Relaxed structures: Pm-3m ZrRh3(111) on P-31m SrSb2O6(11-20)

2 cells of ZrRh3(111) on 1 of SrSb2O6(11-20), with [10-1] along [0001]; the film is strained by −3.6% and −4.7% in the plane and +2.6% along its normal. The learned potential PET-MAD placed the film on the substrate, for up to three pairs of terminations. DFT then relaxed up to 6 Å on each side of the interface, with the rest of the substrate held and the rest of the film rigid, and the same atoms of each slab alone.

The interface (42 O, 36 Rh, 14 Sb, 7 Sr and 12 Zr atoms), relaxed in r2SCAN+rVV10:
111
Lattice="5.3474 0 0 0 9.1558 0 0 0 44.8" pbc="T T F"
O 1.588 7.448 6.847
O 1.588 1.703 6.85
O 1.15 4.577 7.431
Sb 2.303 3.039 7.913
Sb 2.304 6.115 7.912
Sr 0.118 9.154 7.863
O 3.579 4.576 8.178
O 3.697 1.841 8.839
O 3.698 7.312 8.839
O 1.461 2.849 9.674
O 1.457 6.308 9.669
O 1.571 -0.001 9.881
Sr 5.216 4.577 10.435
Sb 2.681 1.53 10.537
Sb 2.68 7.623 10.535
O 3.814 9.153 11.139
O 3.788 2.849 11.536
O 3.786 6.303 11.536
O 1.566 1.726 12.19
O 1.566 7.43 12.19
O 1.566 4.578 12.536
Sr 0 0 13.186
Sb 2.674 3.052 13.186
Sb 2.674 6.104 13.186
O 3.781 4.578 13.837
O 3.781 1.726 14.183
O 3.781 7.43 14.183
O 1.566 2.852 14.833
O 1.566 6.303 14.833
O 1.566 0 15.179
Sb 2.674 1.526 15.829
Sr 0 4.578 15.829
Sb 2.674 7.63 15.829
O 3.781 0 16.48
O 3.781 2.852 16.826
O 3.781 6.303 16.826
O 1.566 1.726 17.476
O 1.566 7.43 17.476
O 1.566 4.578 17.822
Sr 0 0 18.473
Sb 2.674 3.052 18.473
Sb 2.674 6.104 18.473
O 3.781 4.578 19.123
O 3.729 1.701 19.486
O 3.733 7.449 19.49
O 1.534 2.894 20.098
O 1.539 6.258 20.112
O 1.435 9.141 20.562
Sb 2.593 1.562 21.109
Sb 2.613 7.571 21.131
Sr 0.022 4.584 21.338
O 3.628 0.006 21.744
O 3.78 2.798 22.184
O 3.758 6.335 22.196
O 1.478 1.896 22.681
O 1.526 7.289 22.741
Sr 0.136 9.135 23.143
O 1.533 4.525 23.579
Sb 2.742 2.94 23.925
Sb 2.815 6.342 24.028
O 4.118 4.699 24.316
O 4.072 7.802 24.591
O 4.861 1.114 25.115
Zr 0.542 4.674 25.574
Zr 3.425 0.037 26.162
Rh 2.128 2.477 26.392
Rh 1.966 6.852 26.444
Rh 0.783 0.156 26.511
Rh 4.835 2.476 26.608
Rh 3.427 4.676 26.595
Rh 4.758 6.973 26.551
Rh 3.406 1.651 28.749
Rh 2.034 3.965 28.682
Rh 0.69 6.199 28.723
Rh 2.078 8.515 28.687
Rh 4.724 8.536 28.745
Zr 0.755 1.642 28.818
Rh 4.778 3.961 28.769
Zr 3.38 6.245 28.814
Zr 3.401 3.195 31.02
Zr 0.741 7.752 31.029
Rh 2.082 0.888 31.08
Rh 4.75 0.892 31.086
Rh 0.73 3.185 31.084
Rh 2.066 5.474 31.092
Rh 4.749 5.478 31.102
Rh 3.414 7.767 31.092
Rh 0.739 0.137 33.39
Zr 3.413 0.137 33.39
Rh 2.076 2.426 33.39
Rh 4.749 2.426 33.39
Zr 0.739 4.715 33.39
Rh 3.413 4.715 33.39
Rh 2.076 7.004 33.39
Rh 4.749 7.004 33.39
Zr 0.738 1.674 35.692
Rh 3.413 1.673 35.69
Rh 2.077 3.96 35.69
Rh 4.748 3.961 35.69
Rh 0.739 6.25 35.69
Zr 3.412 6.252 35.692
Rh 2.074 8.539 35.69
Rh 4.751 8.538 35.69
Rh 2.073 0.923 37.971
Rh 4.758 0.923 37.971
Rh 0.742 3.203 37.967
Zr 3.416 3.207 37.964
Rh 2.085 5.501 37.971
Rh 4.747 5.5 37.971
Zr 0.742 7.785 37.964
Rh 3.415 7.781 37.967

The strained slab of Pm-3m ZrRh3(111) alone (36 Rh and 12 Zr atoms), relaxed in r2SCAN+rVV10:
48
Lattice="5.3474 0 0 0 9.1558 0 0 0 25.6" pbc="T T F"
Rh 0.706 0.136 7.043
Rh 2.038 2.422 7.034
Rh 4.723 2.422 7.034
Rh 3.38 4.714 7.043
Rh 2.049 7 7.034
Rh 4.711 7 7.034
Zr 3.38 0.141 7.068
Zr 0.706 4.718 7.068
Zr 0.706 1.674 9.328
Rh 3.38 1.673 9.331
Rh 2.041 3.963 9.337
Rh 4.719 3.963 9.336
Rh 0.706 6.251 9.331
Zr 3.379 6.251 9.328
Rh 2.045 8.541 9.336
Rh 4.714 8.541 9.337
Rh 2.042 0.917 11.638
Rh 4.716 0.917 11.638
Rh 0.705 3.206 11.635
Rh 2.043 5.495 11.638
Rh 4.716 5.495 11.638
Rh 3.379 7.784 11.635
Zr 3.379 3.205 11.667
Zr 0.706 7.782 11.667
Rh 0.705 0.161 13.956
Zr 3.379 0.161 13.956
Rh 2.042 2.449 13.956
Rh 4.716 2.449 13.956
Zr 0.705 4.738 13.956
Rh 3.379 4.738 13.956
Rh 2.042 7.027 13.956
Rh 4.716 7.027 13.956
Zr 0.704 1.697 16.258
Rh 3.379 1.696 16.256
Rh 2.043 3.984 16.256
Rh 4.714 3.984 16.256
Rh 0.705 6.274 16.256
Zr 3.378 6.275 16.258
Rh 2.04 8.562 16.256
Rh 4.717 8.562 16.256
Rh 2.04 0.946 18.537
Rh 4.725 0.946 18.537
Rh 0.708 3.226 18.533
Zr 3.382 3.23 18.53
Rh 2.051 5.524 18.537
Rh 4.713 5.524 18.537
Zr 0.709 7.808 18.53
Rh 3.382 7.804 18.533
